Relaxed structures from a DFT study of these cases:
- atomic N on the stepped Mo(321) surface; 1.8 N atoms/nm²
- subsurface interstitial N under the stepped Mo(321) surface; 1.8 N atoms/nm²
- inward diffusion of N at the stepped Mo(321) surface; 1.8 N atoms/nm²
- outward diffusion of N at the stepped Mo(321) surface; 1.8 N atoms/nm²
- the transition state for diffusion of N into the stepped Mo(321) surface; 1.8 N atoms/nm²

They can include metastable forms, forms that only their symmetry keeps from distorting, and reference structures, such as a clean host or a free molecule. Many lattices were held, and may come from another functional. Learned potentials proposed many of the starting structures, and made any amorphous part.

A slab (39 Mo and 1 N atoms), relaxed in rev-vdW-DF2 with the first 12 atoms held:
40
Lattice="8.1806 0 0 -3.6358 6.802 0 0 0 23.6" pbc="T T F"
Mo 0.909 1.943 5.5
Mo 3.636 1.943 5.5
Mo 6.363 1.943 5.5
Mo 0 4.373 6.341
Mo 2.727 4.373 6.341
Mo 5.454 4.373 6.341
Mo 0 0 7.183
Mo 2.727 0 7.183
Mo 5.454 0 7.183
Mo -0.909 2.429 8.025
Mo 1.818 2.429 8.025
Mo 4.545 2.429 8.025
Mo -1.85 4.847 8.81
Mo 0.875 4.846 8.809
Mo 3.605 4.845 8.805
Mo 0.883 0.466 9.683
Mo 3.61 0.47 9.688
Mo 6.338 0.464 9.679
Mo -0.016 2.907 10.523
Mo 2.711 2.916 10.521
Mo 5.439 2.906 10.522
Mo -0.901 5.343 11.38
Mo 1.824 5.341 11.373
Mo 4.549 5.337 11.387
Mo 1.826 0.964 12.226
Mo 4.55 0.958 12.207
Mo 7.276 0.954 12.229
Mo 6.358 3.379 13.047
Mo 0.906 3.411 13.051
Mo 3.617 3.375 13.05
Mo -2.737 5.783 13.944
Mo 0.005 5.839 13.914
Mo 2.709 5.841 13.918
Mo 0.001 1.377 14.619
Mo 2.674 1.443 14.617
Mo 5.413 1.475 14.718
Mo -0.939 3.731 15.408
Mo 1.714 3.865 15.412
Mo 4.307 3.933 15.46
N 5.729 2.798 16.239

A slab (39 Mo and 1 N atoms), relaxed in rev-vdW-DF2 with the first 12 atoms held:
40
Lattice="8.1806 0 0 -3.6358 6.802 0 0 0 23.6" pbc="T T F"
Mo 0.909 1.943 5.5
Mo 3.636 1.943 5.5
Mo 6.363 1.943 5.5
Mo 0 4.373 6.341
Mo 2.727 4.373 6.341
Mo 5.454 4.373 6.341
Mo 0 0 7.183
Mo 2.727 0 7.183
Mo 5.454 0 7.183
Mo -0.909 2.429 8.025
Mo 1.818 2.429 8.025
Mo 4.545 2.429 8.025
Mo -1.847 4.843 8.805
Mo 0.874 4.843 8.81
Mo 3.605 4.85 8.804
Mo 0.884 0.469 9.684
Mo 3.605 0.472 9.68
Mo 6.335 0.464 9.678
Mo -0.012 2.912 10.522
Mo 2.712 2.908 10.53
Mo 5.435 2.91 10.52
Mo -0.905 5.338 11.376
Mo 1.819 5.335 11.371
Mo 4.565 5.336 11.364
Mo 1.823 0.969 12.229
Mo 4.56 0.951 12.234
Mo 7.275 0.989 12.219
Mo 6.345 3.402 13.048
Mo 3.641 3.347 13.084
Mo 0.9 3.42 13.066
Mo 2.828 5.809 13.816
Mo -2.741 5.82 13.939
Mo -0.064 5.851 13.962
Mo -0.06 1.462 14.634
Mo 2.584 1.481 14.645
Mo 5.367 1.279 14.751
Mo -1.069 3.741 15.396
Mo 4.501 3.785 15.399
Mo 1.692 4.101 15.404
N 1.491 6.157 15.394

A slab (39 Mo and 1 N atoms), relaxed in rev-vdW-DF2 with the first 12 atoms held:
40
Lattice="8.1806 0 0 -3.6358 6.802 0 0 0 23.6" pbc="T T F"
Mo 0.909 1.943 5.5
Mo 3.636 1.943 5.5
Mo 6.363 1.943 5.5
Mo 0 4.373 6.341
Mo 2.727 4.373 6.341
Mo 5.454 4.373 6.341
Mo 0 0 7.183
Mo 2.727 0 7.183
Mo 5.454 0 7.183
Mo -0.909 2.429 8.025
Mo 1.818 2.429 8.025
Mo 4.545 2.429 8.025
Mo -1.85 4.845 8.811
Mo 0.873 4.844 8.813
Mo 3.604 4.843 8.808
Mo 0.88 0.463 9.685
Mo 3.61 0.464 9.679
Mo 6.336 0.467 9.684
Mo -0.017 2.907 10.525
Mo 2.709 2.904 10.52
Mo 5.44 2.908 10.521
Mo -0.916 5.343 11.385
Mo 1.825 5.345 11.378
Mo 4.554 5.337 11.385
Mo 1.832 0.958 12.211
Mo 4.562 0.972 12.216
Mo 7.293 0.953 12.226
Mo 3.603 3.391 13.024
Mo 0.895 3.377 13.052
Mo 6.35 3.395 13.054
Mo 0.023 5.844 13.886
Mo 2.707 5.786 13.916
Mo -2.751 5.823 14.06
Mo -0.044 1.422 14.634
Mo 2.665 1.422 14.623
Mo 5.394 1.444 14.622
Mo 1.728 3.81 15.435
Mo -0.922 3.927 15.387
Mo 4.289 3.736 15.477
N -2.469 4.975 15.94

A slab (39 Mo and 1 N atoms), relaxed in rev-vdW-DF2 with the first 12 atoms held:
40
Lattice="8.1806 0 0 -3.6358 6.802 0 0 0 23.6" pbc="T T F"
Mo 0.909 1.943 5.5
Mo 3.636 1.943 5.5
Mo 6.363 1.943 5.5
Mo 0 4.373 6.341
Mo 2.727 4.373 6.341
Mo 5.454 4.373 6.341
Mo 0 0 7.183
Mo 2.727 0 7.183
Mo 5.454 0 7.183
Mo -0.909 2.429 8.025
Mo 1.818 2.429 8.025
Mo 4.545 2.429 8.025
Mo -1.848 4.843 8.812
Mo 0.878 4.846 8.804
Mo 3.607 4.843 8.811
Mo 0.877 0.468 9.677
Mo 3.613 0.473 9.676
Mo 6.333 0.475 9.684
Mo -0.023 2.917 10.526
Mo 2.715 2.906 10.513
Mo 5.449 2.916 10.541
Mo -0.91 5.334 11.372
Mo 1.831 5.349 11.362
Mo 4.55 5.327 11.364
Mo 1.831 0.951 12.212
Mo 4.553 0.972 12.226
Mo 7.266 0.982 12.236
Mo 0.948 3.372 12.993
Mo 3.645 3.395 13.047
Mo -1.813 3.407 13.171
Mo 0.044 5.815 13.915
Mo 2.706 5.783 13.933
Mo -2.836 5.854 13.881
Mo -0.146 1.474 14.647
Mo 2.642 1.332 14.685
Mo 5.299 1.376 14.668
N -0.272 3.582 14.8
Mo 1.787 3.747 15.352
Mo 4.376 3.729 15.453
Mo -1.489 4.883 15.698

A slab (39 Mo and 1 N atoms), relaxed in rev-vdW-DF2 with the first 12 atoms held:
40
Lattice="8.1806 0 0 -3.6358 6.802 0 0 0 23.6" pbc="T T F"
Mo 0.909 1.943 5.5
Mo 3.636 1.943 5.5
Mo 6.363 1.943 5.5
Mo 0 4.373 6.341
Mo 2.727 4.373 6.341
Mo 5.454 4.373 6.341
Mo 0 0 7.183
Mo 2.727 0 7.183
Mo 5.454 0 7.183
Mo -0.909 2.429 8.025
Mo 1.818 2.429 8.025
Mo 4.545 2.429 8.025
Mo 0.879 4.839 8.813
Mo 3.605 4.847 8.813
Mo -1.853 4.85 8.812
Mo 6.364 0.46 9.648
Mo 0.889 0.478 9.706
Mo 3.6 0.466 9.664
Mo -0.011 2.907 10.538
Mo 2.708 2.906 10.538
Mo 5.442 2.934 10.513
Mo -0.91 5.345 11.389
Mo 1.82 5.318 11.375
Mo 4.545 5.347 11.411
Mo 4.645 0.955 12.053
Mo 7.282 0.972 12.228
Mo 1.832 0.967 12.309
Mo 0.865 3.406 13.103
Mo 3.592 3.375 13.139
Mo 6.329 3.416 13.06
N 3.45 1.167 13.69
Mo -0.098 5.871 13.906
Mo 2.668 5.857 13.898
Mo -2.84 5.828 14.022
Mo 5.309 1.478 14.622
Mo -0.177 1.435 14.707
Mo 2.268 1.636 15.19
Mo -1.025 3.857 15.391
Mo 4.453 3.887 15.458
Mo 1.687 4.026 15.467

A slab (39 Mo and 1 N atoms), relaxed in rev-vdW-DF2 with the first 12 atoms held:
40
Lattice="8.1806 0 0 -3.6358 6.802 0 0 0 23.6" pbc="T T F"
Mo 0.909 1.943 5.5
Mo 3.636 1.943 5.5
Mo 6.363 1.943 5.5
Mo 0 4.373 6.341
Mo 2.727 4.373 6.341
Mo 5.454 4.373 6.341
Mo 0 0 7.183
Mo 2.727 0 7.183
Mo 5.454 0 7.183
Mo -0.909 2.429 8.025
Mo 1.818 2.429 8.025
Mo 4.545 2.429 8.025
Mo 0.997 4.795 8.61
Mo 3.61 4.868 8.847
Mo -1.863 4.864 8.869
Mo 0.786 0.513 9.742
Mo 3.531 0.451 9.728
Mo 6.278 0.508 9.71
N -0.129 5.139 10.176
Mo 2.634 2.927 10.556
Mo 5.327 2.922 10.583
Mo -0.12 2.994 10.574
Mo 1.643 5.386 11.415
Mo 4.376 5.38 11.457
Mo -1.226 5.448 11.759
Mo 4.388 1.005 12.328
Mo 7.119 1.001 12.297
Mo 1.646 1.059 12.324
Mo 3.457 3.466 13.124
Mo 6.174 3.406 13.182
Mo 0.731 3.454 13.162
Mo 2.534 5.854 14.003
Mo -2.966 5.877 14.127
Mo -0.233 5.867 14.116
Mo -0.249 1.466 14.745
Mo 2.454 1.518 14.74
Mo 5.2 1.467 14.71
Mo -1.129 3.849 15.518
Mo 1.608 3.891 15.485
Mo 4.323 3.88 15.493

A slab (39 Mo and 1 N atoms), relaxed in rev-vdW-DF2 with the first 12 atoms held:
40
Lattice="8.1806 0 0 -3.6358 6.802 0 0 0 23.6" pbc="T T F"
Mo 0.909 1.943 5.5
Mo 3.636 1.943 5.5
Mo 6.363 1.943 5.5
Mo 0 4.373 6.341
Mo 2.727 4.373 6.341
Mo 5.454 4.373 6.341
Mo 0 0 7.183
Mo 2.727 0 7.183
Mo 5.454 0 7.183
Mo -0.909 2.429 8.025
Mo 1.818 2.429 8.025
Mo 4.545 2.429 8.025
Mo 0.889 4.848 8.809
Mo -1.819 4.871 8.812
Mo 3.613 4.85 8.85
Mo 0.876 0.465 9.66
Mo 3.665 0.452 9.696
Mo 6.365 0.538 9.705
Mo 2.574 2.676 10.485
Mo -0.015 2.959 10.55
Mo 5.429 2.998 10.555
N 3.674 4.202 10.934
Mo -0.793 5.399 11.417
Mo 1.938 5.382 11.397
Mo 4.797 5.661 11.547
Mo 4.61 1.015 12.271
Mo 1.919 1.057 12.348
Mo 7.316 1.094 12.288
Mo -1.745 3.515 13.12
Mo 0.972 3.479 13.113
Mo 3.714 3.511 13.083
Mo 0.08 5.912 13.985
Mo 2.784 5.946 13.991
Mo -2.665 5.951 14.061
Mo 2.752 1.54 14.722
Mo 5.449 1.532 14.696
Mo -0.02 1.559 14.722
Mo -0.857 3.94 15.44
Mo 4.552 3.923 15.429
Mo 1.855 3.957 15.425

A slab (39 Mo and 1 N atoms), relaxed in rev-vdW-DF2 with the first 12 atoms held:
40
Lattice="8.1806 0 0 -3.6358 6.802 0 0 0 23.6" pbc="T T F"
Mo 0.909 1.943 5.5
Mo 3.636 1.943 5.5
Mo 6.363 1.943 5.5
Mo 0 4.373 6.341
Mo 2.727 4.373 6.341
Mo 5.454 4.373 6.341
Mo 0 0 7.183
Mo 2.727 0 7.183
Mo 5.454 0 7.183
Mo -0.909 2.429 8.025
Mo 1.818 2.429 8.025
Mo 4.545 2.429 8.025
Mo 0.86 4.84 8.774
Mo 3.64 4.82 8.816
Mo -1.834 4.903 8.825
Mo 6.179 0.24 9.634
Mo 0.849 0.543 9.71
Mo 3.588 0.515 9.709
N -0.89 1.752 10.121
Mo 5.53 2.93 10.531
Mo 2.795 2.96 10.561
Mo 0.215 3.25 10.647
Mo 4.604 5.381 11.416
Mo -0.881 5.462 11.426
Mo 1.91 5.432 11.499
Mo 7.342 1.074 12.245
Mo 4.598 1.033 12.289
Mo 1.887 1.064 12.289
Mo -1.742 3.505 13.112
Mo 3.723 3.479 13.106
Mo 1 3.494 13.164
Mo -2.688 5.926 13.973
Mo 0.037 5.92 13.999
Mo 2.787 5.926 13.996
Mo -0.003 1.532 14.681
Mo 2.725 1.522 14.714
Mo 5.451 1.533 14.681
Mo 4.569 3.926 15.435
Mo -0.894 3.951 15.436
Mo 1.878 3.935 15.463

A slab (39 Mo and 1 N atoms), relaxed in rev-vdW-DF2 with the first 12 atoms held:
40
Lattice="8.1806 0 0 -3.6358 6.802 0 0 0 23.6" pbc="T T F"
Mo 0.909 1.943 5.5
Mo 3.636 1.943 5.5
Mo 6.363 1.943 5.5
Mo 0 4.373 6.341
Mo 2.727 4.373 6.341
Mo 5.454 4.373 6.341
Mo 0 0 7.183
Mo 2.727 0 7.183
Mo 5.454 0 7.183
Mo -0.909 2.429 8.025
Mo 1.818 2.429 8.025
Mo 4.545 2.429 8.025
Mo -1.85 4.845 8.812
Mo 0.875 4.846 8.81
Mo 3.604 4.848 8.811
Mo 0.881 0.466 9.675
Mo 3.607 0.468 9.679
Mo 6.333 0.468 9.682
Mo -0.013 2.902 10.522
Mo 2.713 2.911 10.518
Mo 5.442 2.912 10.515
Mo -0.914 5.336 11.378
Mo 1.827 5.342 11.375
Mo 4.551 5.336 11.373
Mo 1.833 0.958 12.225
Mo 4.551 0.971 12.232
Mo 7.276 0.953 12.232
Mo -1.808 3.393 13.038
Mo 3.66 3.4 13.029
Mo 0.932 3.377 13.05
Mo 0.03 5.773 13.881
Mo 2.714 5.815 13.916
Mo -2.727 5.827 14.013
Mo 2.639 1.395 14.731
Mo 5.372 1.428 14.661
Mo -0.158 1.52 14.703
Mo 4.506 3.766 15.367
Mo -0.944 3.852 15.401
Mo 1.817 3.864 15.361
N 1.24 0.317 15.517

A slab (39 Mo and 1 N atoms), relaxed in rev-vdW-DF2 with the first 12 atoms held:
40
Lattice="8.1806 0 0 -3.6358 6.802 0 0 0 23.6" pbc="T T F"
Mo 0.909 1.943 5.5
Mo 3.636 1.943 5.5
Mo 6.363 1.943 5.5
Mo 0 4.373 6.341
Mo 2.727 4.373 6.341
Mo 5.454 4.373 6.341
Mo 0 0 7.183
Mo 2.727 0 7.183
Mo 5.454 0 7.183
Mo -0.909 2.429 8.025
Mo 1.818 2.429 8.025
Mo 4.545 2.429 8.025
Mo -1.829 4.832 8.77
Mo 3.594 4.846 8.799
Mo 0.874 4.855 8.83
Mo 0.884 0.49 9.673
Mo 3.61 0.464 9.696
Mo 6.33 0.467 9.684
Mo -0.028 2.93 10.542
Mo 2.697 2.923 10.525
Mo 5.436 2.883 10.534
Mo 4.663 5.311 11.207
Mo -0.902 5.344 11.391
Mo 1.832 5.369 11.469
Mo 1.784 0.99 12.241
Mo 7.227 0.938 12.29
Mo 4.472 1.001 12.262
N 3.465 5.662 12.797
Mo 0.821 3.38 13.107
Mo 6.299 3.403 13.071
Mo 3.548 3.474 13.11
Mo -2.87 5.849 13.931
Mo -0.113 5.823 13.947
Mo 2.458 5.872 14.47
Mo 2.559 1.405 14.656
Mo 5.295 1.54 14.698
Mo -0.197 1.437 14.755
Mo -1.058 3.882 15.412
Mo 1.634 3.692 15.512
Mo 4.409 3.838 15.462

A slab (39 Mo and 1 N atoms), relaxed in rev-vdW-DF2 with the first 12 atoms held:
40
Lattice="8.1806 0 0 -3.6358 6.802 0 0 0 23.6" pbc="T T F"
Mo 0.909 1.943 5.5
Mo 3.636 1.943 5.5
Mo 6.363 1.943 5.5
Mo 0 4.373 6.341
Mo 2.727 4.373 6.341
Mo 5.454 4.373 6.341
Mo 0 0 7.183
Mo 2.727 0 7.183
Mo 5.454 0 7.183
Mo -0.909 2.429 8.025
Mo 1.818 2.429 8.025
Mo 4.545 2.429 8.025
Mo -1.851 4.849 8.823
Mo 0.878 4.845 8.809
Mo 3.607 4.846 8.81
Mo 0.883 0.464 9.683
Mo 3.602 0.462 9.693
Mo 6.332 0.453 9.653
Mo 0.013 2.925 10.514
Mo 2.731 2.899 10.54
Mo 5.423 2.94 10.503
Mo -0.852 5.304 11.405
Mo 1.856 5.322 11.376
Mo 4.593 5.341 11.456
Mo 7.158 1.102 12.073
Mo 4.543 0.926 12.225
Mo 1.823 0.895 12.274
Mo 3.669 3.303 13.095
Mo -1.788 3.375 13.097
Mo 0.962 3.364 13.075
N 4.63 6.638 13.145
Mo 2.831 5.754 13.908
Mo 0.135 5.769 13.984
Mo -2.402 5.575 14.319
Mo -0.012 1.418 14.6
Mo 2.732 1.356 14.716
Mo 5.433 1.369 14.651
Mo 1.801 3.76 15.409
Mo -0.842 3.618 15.538
Mo 4.546 3.644 15.492

A slab (39 Mo and 1 N atoms), relaxed in rev-vdW-DF2 with the first 12 atoms held:
40
Lattice="8.1806 0 0 -3.6358 6.802 0 0 0 23.6" pbc="T T F"
Mo 0.909 1.943 5.5
Mo 3.636 1.943 5.5
Mo 6.363 1.943 5.5
Mo 0 4.373 6.341
Mo 2.727 4.373 6.341
Mo 5.454 4.373 6.341
Mo 0 0 7.183
Mo 2.727 0 7.183
Mo 5.454 0 7.183
Mo -0.909 2.429 8.025
Mo 1.818 2.429 8.025
Mo 4.545 2.429 8.025
Mo -1.857 4.834 8.778
Mo 0.882 4.841 8.8
Mo 3.596 4.839 8.824
Mo 6.358 0.45 9.706
Mo 0.848 0.502 9.656
Mo 3.633 0.484 9.66
Mo 5.462 2.883 10.53
Mo 0.018 2.896 10.572
Mo 2.757 2.861 10.558
Mo -1.038 5.483 11.184
Mo 1.825 5.263 11.426
Mo 4.544 5.293 11.402
N 0.075 4.285 12.244
Mo 1.895 0.893 12.269
Mo 4.627 0.916 12.263
Mo 7.337 0.873 12.292
Mo -1.677 3.334 13.097
Mo 3.774 3.309 13.113
Mo 1.151 3.092 13.372
Mo 0.073 5.665 13.909
Mo -2.672 5.738 13.974
Mo 2.796 5.676 14.019
Mo 5.431 1.29 14.705
Mo -0.01 1.237 14.757
Mo 2.827 1.24 14.788
Mo 4.665 3.716 15.446
Mo -0.861 3.763 15.439
Mo 2.015 3.72 15.571

A slab (39 Mo and 1 N atoms), relaxed in rev-vdW-DF2 with the first 12 atoms held:
40
Lattice="8.1806 0 0 -3.6358 6.802 0 0 0 23.6" pbc="T T F"
Mo 0.909 1.943 5.5
Mo 3.636 1.943 5.5
Mo 6.363 1.943 5.5
Mo 0 4.373 6.341
Mo 2.727 4.373 6.341
Mo 5.454 4.373 6.341
Mo 0 0 7.183
Mo 2.727 0 7.183
Mo 5.454 0 7.183
Mo -0.909 2.429 8.025
Mo 1.818 2.429 8.025
Mo 4.545 2.429 8.025
Mo 0.852 4.843 8.821
Mo 3.598 4.806 8.828
Mo -1.867 4.851 8.837
Mo 6.472 0.419 9.484
Mo 0.89 0.479 9.719
Mo 3.597 0.477 9.753
Mo -0.076 2.94 10.559
Mo 2.617 2.945 10.589
Mo 5.358 2.87 10.581
N 5.319 0.739 11.028
Mo 4.473 5.341 11.414
Mo 1.716 5.414 11.446
Mo -1.021 5.345 11.461
Mo 1.641 0.994 12.313
Mo 7.098 0.997 12.281
Mo 4.224 1.071 12.617
Mo 0.76 3.429 13.125
Mo 6.205 3.432 13.163
Mo 3.466 3.493 13.166
Mo -2.939 5.886 14.006
Mo 2.517 5.876 14.033
Mo -0.231 5.819 14.055
Mo -0.242 1.449 14.719
Mo 2.378 1.493 14.86
Mo 5.155 1.517 14.855
Mo -1.13 3.885 15.472
Mo 1.612 3.874 15.482
Mo 4.318 3.943 15.498

A slab (39 Mo and 1 N atoms), relaxed in rev-vdW-DF2 with the first 12 atoms held:
40
Lattice="8.1806 0 0 -3.6358 6.802 0 0 0 23.6" pbc="T T F"
Mo 0.909 1.943 5.5
Mo 3.636 1.943 5.5
Mo 6.363 1.943 5.5
Mo 0 4.373 6.341
Mo 2.727 4.373 6.341
Mo 5.454 4.373 6.341
Mo 0 0 7.183
Mo 2.727 0 7.183
Mo 5.454 0 7.183
Mo -0.909 2.429 8.025
Mo 1.818 2.429 8.025
Mo 4.545 2.429 8.025
Mo 3.604 4.84 8.805
Mo -1.858 4.86 8.811
Mo 0.868 4.851 8.775
Mo 0.909 0.501 9.69
Mo 3.617 0.47 9.681
Mo 6.346 0.478 9.71
Mo -0.024 2.913 10.496
Mo 2.764 2.893 10.532
Mo 5.467 2.975 10.55
Mo 1.671 5.107 11.284
Mo -0.916 5.394 11.404
Mo 4.54 5.424 11.392
N 2.769 6.606 11.797
Mo 1.92 1.025 12.273
Mo 4.659 1.004 12.267
Mo -0.674 1.292 12.387
Mo 3.686 3.447 13.086
Mo -1.785 3.53 13.125
Mo 0.982 3.5 13.172
Mo 2.779 5.916 13.902
Mo -2.681 5.949 13.984
Mo 0.011 5.919 13.981
Mo 2.76 1.518 14.703
Mo 5.443 1.539 14.707
Mo 0.016 1.569 14.795
Mo 4.529 3.983 15.418
Mo -0.923 3.993 15.459
Mo 1.886 3.996 15.45
